Relaxed structures: P4/mbm Nb3Si2(100) on P2/c MgWO4(010)

2 cells of Nb3Si2(100) on 2 of MgWO4(010), with [010] along [101]; the film is strained by +1.7% and −4.4% in the plane and +1.2% along its normal. The learned potential PET-MAD placed the film on the substrate, for up to three pairs of terminations. DFT then relaxed up to 6 Å on each side of the interface, with the rest of the substrate held and the rest of the film rigid, and the same atoms of each slab alone.

The interface (16 Mg, 24 Nb, 64 O, 16 Si and 16 W atoms), relaxed in r2SCAN+rVV10:
136
Lattice="-4.6205 4.9075 0 -4.6955 -4.9075 0 0 0 50.4" pbc="T T F"
O -5.886 -2.111 7.526
O -8.118 -0.33 7.522
O -3.46 -0.33 7.522
O -5.849 2.796 7.526
Mg -4.693 -3.674 8.071
Mg -4.655 1.234 8.071
W -7.005 -1.221 8.584
W -2.347 -1.221 8.584
O -3.384 -2.715 9.106
O -5.963 0.274 9.104
O -1.305 0.274 9.104
O -3.346 2.193 9.106
O -5.982 -2.169 10.288
O -8.016 -0.278 10.284
O -3.358 -0.278 10.284
O -5.944 2.739 10.288
W -6.977 1.23 10.755
W -2.319 1.23 10.755
Mg -4.667 -1.226 11.547
Mg -4.63 3.682 11.547
O -3.549 -2.929 11.856
O -5.79 0.476 11.857
O -1.132 0.475 11.857
O -3.512 1.978 11.856
O -5.8 -1.972 13.216
O -8.193 -0.482 13.216
O -3.535 -0.482 13.216
O -5.762 2.936 13.216
Mg -4.686 -3.681 13.494
Mg -4.649 1.227 13.494
W -6.996 -1.227 14.326
W -2.338 -1.227 14.326
O -3.364 -2.771 14.753
O -5.971 0.318 14.753
O -1.313 0.318 14.753
O -3.327 2.136 14.753
O -5.989 -2.136 15.964
O -8.003 -0.318 15.964
O -3.345 -0.318 15.964
O -5.952 2.771 15.964
W -6.978 1.227 16.391
W -2.32 1.227 16.391
Mg -4.667 -1.227 17.223
Mg -4.63 3.681 17.223
O -3.554 -2.936 17.5
O -5.781 0.482 17.5
O -1.123 0.482 17.5
O -3.516 1.972 17.5
O -5.8 -1.972 18.868
O -8.193 -0.482 18.868
O -3.535 -0.482 18.868
O -5.762 2.936 18.868
Mg -4.686 -3.681 19.145
Mg -4.649 1.227 19.145
W -6.996 -1.227 19.977
W -2.338 -1.227 19.977
O -3.364 -2.771 20.404
O -5.971 0.318 20.404
O -1.313 0.318 20.404
O -3.327 2.136 20.404
O -5.989 -2.136 21.615
O -8.003 -0.318 21.615
O -3.345 -0.318 21.615
O -5.952 2.771 21.615
W -6.978 1.227 22.042
W -2.32 1.227 22.042
Mg -4.667 -1.227 22.874
Mg -4.63 3.681 22.874
O -3.554 -2.936 23.151
O -5.781 0.482 23.151
O -1.123 0.482 23.151
O -3.516 1.972 23.151
O -5.837 -1.945 24.508
O -3.526 -0.481 24.493
O -5.77 2.887 24.455
O -8.196 -0.455 24.625
Mg -4.707 -3.673 24.81
Mg -4.649 1.209 24.839
W -2.357 -1.322 25.574
W -6.979 -1.236 25.676
O -3.416 -2.751 26.105
O -1.239 0.213 26.073
O -3.336 2.161 26.082
O -5.979 0.277 26.185
O -5.882 -2.313 27.13
O -3.318 -0.301 27.147
O -5.92 2.724 27.141
W -2.208 1.128 27.652
O -7.76 -0.497 27.753
W -6.767 1.208 27.973
Mg -4.471 -1.472 28.083
Mg -4.747 3.662 28.23
O -5.569 -0.122 28.816
O -3.428 1.993 28.759
O -3.509 -2.881 28.87
O -1.243 0.266 28.901
Nb -7.202 -1.023 29.953
Nb -4.928 1.376 30.117
Si -5.611 -2.746 30.943
Nb -3.045 -3.076 30.967
Si -3.275 -0.418 30.957
Nb -0.744 -0.535 31.124
Nb -5.387 -0.563 32.386
Nb -3.023 1.886 32.379
Si -7.949 -0.319 32.477
Si -5.635 2.171 32.532
Nb -5.049 -3.419 33.439
Nb -2.707 -0.954 33.452
Si -6.806 -1.56 34.319
Si -4.453 0.899 34.318
Nb -7.012 1.129 34.599
Nb -4.657 3.592 34.601
Nb -4.696 -1.316 35.687
Nb -2.348 1.138 35.687
Si -4.491 -4.02 35.992
Si -2.143 -1.566 35.992
Nb -7.37 -0.93 36.85
Nb -5.022 1.524 36.85
Si -5.63 -2.748 37.71
Si -3.282 -0.294 37.71
Nb -3.072 -3.009 37.995
Nb -0.724 -0.555 37.995
Nb -5.406 -0.528 39.039
Nb -3.058 1.926 39.039
Si -7.939 -0.315 39.394
Si -5.591 2.138 39.394
Nb -5.062 -3.379 40.224
Nb -2.714 -0.926 40.224
Si -6.825 -1.536 41.179
Si -4.478 0.918 41.179
Nb -7.026 1.163 41.338
Nb -4.678 3.616 41.338
Nb -4.558 -1.453 42.241
Nb -2.21 1.001 42.241
Si -4.458 -4.002 42.83
Si -2.11 -1.548 42.83

The strained slab of P4/mbm Nb3Si2(100) alone (24 Nb and 16 Si atoms), relaxed in r2SCAN+rVV10:
40
Lattice="-4.6205 4.9075 0 -4.6955 -4.9075 0 0 0 25.6" pbc="T T F"
Nb -7.457 -0.694 6.479
Nb -5.113 1.754 6.48
Si -5.71 -2.6 6.928
Si -3.361 -0.146 6.927
Nb -3.2 -2.802 7.638
Nb -0.851 -0.349 7.635
Nb -5.505 -0.342 8.433
Nb -3.159 2.111 8.434
Si -8.042 -0.116 8.887
Si -5.694 2.339 8.887
Nb -5.141 -3.205 9.647
Nb -2.793 -0.751 9.647
Si -6.852 -1.397 10.523
Si -4.505 1.057 10.523
Nb -7.052 1.285 10.885
Nb -4.704 3.739 10.885
Nb -4.754 -1.149 11.916
Nb -2.406 1.305 11.916
Si -4.549 -3.853 12.222
Si -2.201 -1.399 12.222
Nb -7.427 -0.763 13.079
Nb -5.08 1.691 13.079
Si -5.688 -2.581 13.94
Si -3.34 -0.127 13.94
Nb -3.129 -2.842 14.224
Nb -0.782 -0.388 14.224
Nb -5.463 -0.361 15.268
Nb -3.116 2.093 15.268
Si -7.997 -0.148 15.623
Si -5.649 2.305 15.623
Nb -5.12 -3.212 16.453
Nb -2.772 -0.759 16.453
Si -6.883 -1.369 17.409
Si -4.535 1.085 17.409
Nb -7.084 1.33 17.567
Nb -4.736 3.783 17.567
Nb -4.616 -1.286 18.471
Nb -2.268 1.168 18.471
Si -4.515 -3.835 19.059
Si -2.168 -1.382 19.059

The interface (16 Mg, 24 Nb, 64 O, 16 Si and 16 W atoms), relaxed in r2SCAN+rVV10:
136
Lattice="-4.6205 4.9075 0 -4.6955 -4.9075 0 0 0 50.4" pbc="T T F"
O -5.886 -2.111 7.421
O -8.118 -0.33 7.417
O -3.46 -0.33 7.417
O -5.849 2.796 7.421
Mg -4.693 -3.674 7.966
Mg -4.655 1.234 7.966
W -7.005 -1.221 8.48
W -2.347 -1.221 8.48
O -3.384 -2.715 9.001
O -5.963 0.274 9
O -1.305 0.274 9
O -3.346 2.193 9.001
O -5.982 -2.169 10.183
O -8.016 -0.278 10.18
O -3.358 -0.278 10.18
O -5.944 2.739 10.183
W -6.977 1.23 10.651
W -2.319 1.23 10.651
Mg -4.667 -1.226 11.443
Mg -4.63 3.682 11.443
O -3.549 -2.929 11.751
O -5.79 0.476 11.753
O -1.132 0.475 11.753
O -3.512 1.978 11.751
O -5.8 -1.972 13.112
O -8.193 -0.482 13.112
O -3.535 -0.482 13.112
O -5.762 2.936 13.112
Mg -4.686 -3.681 13.389
Mg -4.649 1.227 13.389
W -6.996 -1.227 14.221
W -2.338 -1.227 14.221
O -3.364 -2.771 14.648
O -5.971 0.318 14.648
O -1.313 0.318 14.648
O -3.327 2.136 14.648
O -5.989 -2.136 15.859
O -8.003 -0.318 15.859
O -3.345 -0.318 15.859
O -5.952 2.771 15.859
W -6.978 1.227 16.286
W -2.32 1.227 16.286
Mg -4.667 -1.227 17.118
Mg -4.63 3.681 17.118
O -3.554 -2.936 17.396
O -5.781 0.482 17.396
O -1.123 0.482 17.396
O -3.516 1.972 17.396
O -5.8 -1.972 18.763
O -8.193 -0.482 18.763
O -3.535 -0.482 18.763
O -5.762 2.936 18.763
Mg -4.686 -3.681 19.04
Mg -4.649 1.227 19.04
W -6.996 -1.227 19.872
W -2.338 -1.227 19.872
O -3.364 -2.771 20.299
O -5.971 0.318 20.299
O -1.313 0.318 20.299
O -3.327 2.136 20.299
O -5.989 -2.136 21.51
O -8.003 -0.318 21.51
O -3.345 -0.318 21.51
O -5.952 2.771 21.51
W -6.978 1.227 21.938
W -2.32 1.227 21.938
Mg -4.667 -1.227 22.769
Mg -4.63 3.681 22.769
O -3.554 -2.936 23.047
O -5.781 0.482 23.047
O -1.123 0.482 23.047
O -3.516 1.972 23.047
O -5.796 -1.97 24.429
O -8.178 -0.493 24.424
O -3.524 -0.476 24.42
O -5.764 2.935 24.42
Mg -4.677 -3.683 24.698
Mg -4.642 1.231 24.706
W -6.989 -1.231 25.536
W -2.336 -1.225 25.528
O -3.363 -2.763 25.964
O -5.973 0.314 25.957
O -1.291 0.306 25.966
O -3.304 2.138 25.971
O -5.933 -2.165 27.198
O -8.026 -0.295 27.175
O -3.34 -0.323 27.165
O -5.93 2.772 27.153
W -6.966 1.235 27.592
W -2.286 1.209 27.608
Mg -4.585 3.616 28.333
Mg -4.661 -1.175 28.397
O -5.807 0.438 28.635
O -3.439 2.006 28.658
O -3.426 -2.807 28.817
O -1.227 0.33 28.828
Nb -3.406 -2.588 30.915
Nb -1.104 -0.035 30.922
Si -7.787 -0.493 31.042
Si -5.301 2.183 31.053
Nb -6.01 -2.218 31.92
Nb -3.724 0.187 31.888
Si -4.291 -4.061 32.788
Si -1.957 -1.589 32.785
Nb -6.365 0.643 33.139
Nb -4.04 3.114 33.231
Nb -4.033 -1.857 34.211
Nb -1.701 0.611 34.19
Si -6.565 -1.611 34.468
Si -4.235 0.826 34.462
Nb -8.314 0.227 35.329
Nb -5.976 2.673 35.333
Si -5.442 -2.863 36.201
Si -3.094 -0.409 36.201
Nb -5.647 -0.158 36.505
Nb -3.299 2.296 36.505
Nb -3.336 -2.613 37.577
Nb -0.989 -0.159 37.577
Si -7.752 -0.41 37.882
Si -5.404 2.044 37.882
Nb -6.01 -2.233 38.723
Nb -3.662 0.22 38.723
Si -4.259 -4.069 39.597
Si -1.912 -1.616 39.597
Nb -6.342 0.593 39.865
Nb -3.994 3.047 39.865
Nb -4.061 -1.807 40.884
Nb -1.714 0.647 40.884
Si -6.603 -1.605 41.241
Si -4.255 0.849 41.241
Nb -8.359 0.216 42.126
Nb -6.011 2.67 42.126
Si -5.423 -2.784 43.009
Si -3.075 -0.33 43.009
Nb -5.74 -0.087 43.064
Nb -3.392 2.366 43.064

The strained slab of P4/mbm Nb3Si2(100) alone (24 Nb and 16 Si atoms), relaxed in r2SCAN+rVV10:
40
Lattice="-4.6205 4.9075 0 -4.6955 -4.9075 0 0 0 25.6" pbc="T T F"
Nb -3.431 -2.51 6.754
Si -7.708 -0.348 6.772
Nb -1.083 -0.056 6.754
Si -5.36 2.106 6.772
Nb -6.027 -2.228 7.676
Nb -3.679 0.226 7.676
Si -4.27 -4.052 8.555
Si -1.922 -1.599 8.555
Nb -6.349 0.655 8.933
Nb -4.001 3.109 8.934
Nb -4.019 -1.843 9.956
Nb -1.671 0.611 9.956
Si -6.555 -1.61 10.227
Si -4.207 0.844 10.227
Nb -8.297 0.229 11.091
Nb -5.95 2.683 11.091
Si -5.42 -2.857 11.96
Si -3.072 -0.403 11.96
Nb -5.625 -0.152 12.265
Nb -3.278 2.302 12.265
Nb -3.315 -2.607 13.337
Nb -0.967 -0.154 13.337
Si -7.73 -0.404 13.642
Si -5.382 2.05 13.642
Nb -5.989 -2.228 14.483
Nb -3.641 0.226 14.483
Si -4.238 -4.064 15.356
Si -1.89 -1.61 15.356
Nb -6.32 0.599 15.625
Nb -3.972 3.052 15.625
Nb -4.04 -1.801 16.643
Nb -1.692 0.653 16.643
Si -6.581 -1.599 17
Si -4.234 0.855 17
Nb -8.338 0.222 17.885
Nb -5.99 2.676 17.885
Si -5.401 -2.778 18.769
Si -3.053 -0.324 18.769
Nb -5.718 -0.082 18.823
Nb -3.37 2.372 18.823

The interface (16 Mg, 24 Nb, 64 O, 16 Si and 16 W atoms), relaxed in r2SCAN+rVV10:
136
Lattice="-4.6205 4.9075 0 -4.6955 -4.9075 0 0 0 50.4" pbc="T T F"
O -5.886 -2.111 7.364
O -8.118 -0.33 7.361
O -3.46 -0.33 7.361
O -5.849 2.796 7.364
Mg -4.693 -3.674 7.91
Mg -4.655 1.234 7.91
W -7.005 -1.221 8.423
W -2.347 -1.221 8.423
O -3.384 -2.715 8.945
O -5.963 0.274 8.943
O -1.305 0.274 8.943
O -3.346 2.193 8.945
O -5.982 -2.169 10.127
O -8.016 -0.278 10.123
O -3.358 -0.278 10.123
O -5.944 2.739 10.127
W -6.977 1.23 10.594
W -2.319 1.23 10.594
Mg -4.667 -1.226 11.386
Mg -4.63 3.682 11.386
O -3.549 -2.929 11.695
O -5.79 0.476 11.696
O -1.132 0.475 11.696
O -3.512 1.978 11.695
O -5.8 -1.972 13.055
O -8.193 -0.482 13.055
O -3.535 -0.482 13.055
O -5.762 2.936 13.055
Mg -4.686 -3.681 13.332
Mg -4.649 1.227 13.332
W -6.996 -1.227 14.164
W -2.338 -1.227 14.164
O -3.364 -2.771 14.592
O -5.971 0.318 14.592
O -1.313 0.318 14.592
O -3.327 2.136 14.592
O -5.989 -2.136 15.803
O -8.003 -0.318 15.803
O -3.345 -0.318 15.803
O -5.952 2.771 15.803
W -6.978 1.227 16.23
W -2.32 1.227 16.23
Mg -4.667 -1.227 17.062
Mg -4.63 3.681 17.062
O -3.554 -2.936 17.339
O -5.781 0.482 17.339
O -1.123 0.482 17.339
O -3.516 1.972 17.339
O -5.8 -1.972 18.706
O -8.193 -0.482 18.706
O -3.535 -0.482 18.706
O -5.762 2.936 18.706
Mg -4.686 -3.681 18.984
Mg -4.649 1.227 18.984
W -6.996 -1.227 19.816
W -2.338 -1.227 19.816
O -3.364 -2.771 20.243
O -5.971 0.318 20.243
O -1.313 0.318 20.243
O -3.327 2.136 20.243
O -5.989 -2.136 21.454
O -8.003 -0.318 21.454
O -3.345 -0.318 21.454
O -5.952 2.771 21.454
W -6.978 1.227 21.881
W -2.32 1.227 21.881
Mg -4.667 -1.227 22.713
Mg -4.63 3.681 22.713
O -3.554 -2.936 22.99
O -5.781 0.482 22.99
O -1.123 0.482 22.99
O -3.516 1.972 22.99
O -5.808 -1.982 24.364
O -8.184 -0.484 24.359
O -3.526 -0.483 24.368
O -5.763 2.941 24.358
Mg -4.652 1.223 24.644
Mg -4.684 -3.683 24.657
W -7.008 -1.246 25.468
W -2.33 -1.225 25.469
O -3.341 -2.766 25.892
O -5.954 0.287 25.918
O -1.315 0.301 25.916
O -3.344 2.14 25.93
O -5.988 -2.153 27.102
O -8.005 -0.324 27.09
O -3.371 -0.289 27.138
O -5.892 2.714 27.106
W -6.941 1.193 27.541
W -2.328 1.235 27.594
Mg -4.67 -1.262 28.224
Mg -4.623 3.691 28.275
O -3.516 -2.87 28.534
O -1.159 0.409 28.604
O -5.893 0.32 28.776
O -3.336 2.08 28.857
Si -8.468 0.292 30.702
Si -6.109 2.829 30.682
Nb -3.65 2.64 30.997
Nb -6.003 0.244 31.064
Nb -3.561 -2.377 32.09
Nb -1.218 0.087 32.13
Si -6.11 -2.121 32.174
Si -3.774 0.316 32.197
Nb -7.868 -0.305 33.214
Nb -5.523 2.157 33.2
Si -5 -3.342 34.028
Si -2.658 -0.898 34.032
Nb -2.85 1.782 34.338
Nb -5.195 -0.678 34.352
Nb -7.513 1.784 35.43
Nb -5.168 4.241 35.432
Si -7.3 -0.922 35.725
Si -4.951 1.534 35.721
Nb -5.568 -2.752 36.577
Nb -3.22 -0.298 36.577
Si -8.449 0.338 37.437
Si -6.102 2.792 37.437
Nb -5.896 0.086 37.74
Nb -3.549 2.54 37.74
Nb -3.608 -2.342 38.757
Nb -1.26 0.112 38.757
Si -6.15 -2.112 39.116
Si -3.802 0.342 39.116
Nb -7.86 -0.309 39.986
Nb -5.512 2.145 39.986
Si -4.971 -3.398 40.732
Si -2.624 -0.944 40.732
Nb -5.172 -0.696 41.201
Nb -2.824 1.758 41.201
Nb -7.477 1.753 42.018
Nb -5.13 4.207 42.018
Si -7.319 -0.877 42.686
Si -4.971 1.577 42.686
Nb -5.573 -2.819 43.107
Nb -3.225 -0.365 43.107

The strained slab of P4/mbm Nb3Si2(100) alone (24 Nb and 16 Si atoms), relaxed in r2SCAN+rVV10:
40
Lattice="-4.6205 4.9075 0 -4.6955 -4.9075 0 0 0 25.6" pbc="T T F"
Si -8.465 0.317 6.526
Si -6.117 2.771 6.526
Nb -6.032 0.227 7.119
Nb -3.684 2.681 7.119
Nb -3.564 -2.378 8.018
Nb -1.216 0.076 8.018
Si -6.107 -2.154 8.152
Si -3.759 0.3 8.153
Nb -7.876 -0.304 9.133
Nb -5.528 2.15 9.133
Si -4.999 -3.361 9.959
Si -2.651 -0.907 9.959
Nb -5.183 -0.7 10.314
Nb -2.835 1.753 10.314
Nb -7.516 1.774 11.371
Nb -5.169 4.228 11.371
Si -7.302 -0.932 11.663
Si -4.955 1.521 11.663
Nb -5.569 -2.765 12.519
Nb -3.221 -0.311 12.519
Si -8.45 0.325 13.379
Si -6.103 2.779 13.379
Nb -5.897 0.073 13.682
Nb -3.549 2.527 13.682
Nb -3.608 -2.355 14.699
Nb -1.261 0.098 14.699
Si -6.151 -2.125 15.058
Si -3.803 0.329 15.058
Nb -7.861 -0.322 15.928
Nb -5.513 2.132 15.928
Si -4.972 -3.412 16.674
Si -2.624 -0.958 16.674
Nb -5.172 -0.709 17.143
Nb -2.825 1.744 17.143
Nb -7.478 1.739 17.96
Nb -5.131 4.193 17.96
Si -7.32 -0.89 18.628
Si -4.972 1.563 18.628
Nb -5.574 -2.833 19.049
Nb -3.226 -0.379 19.049
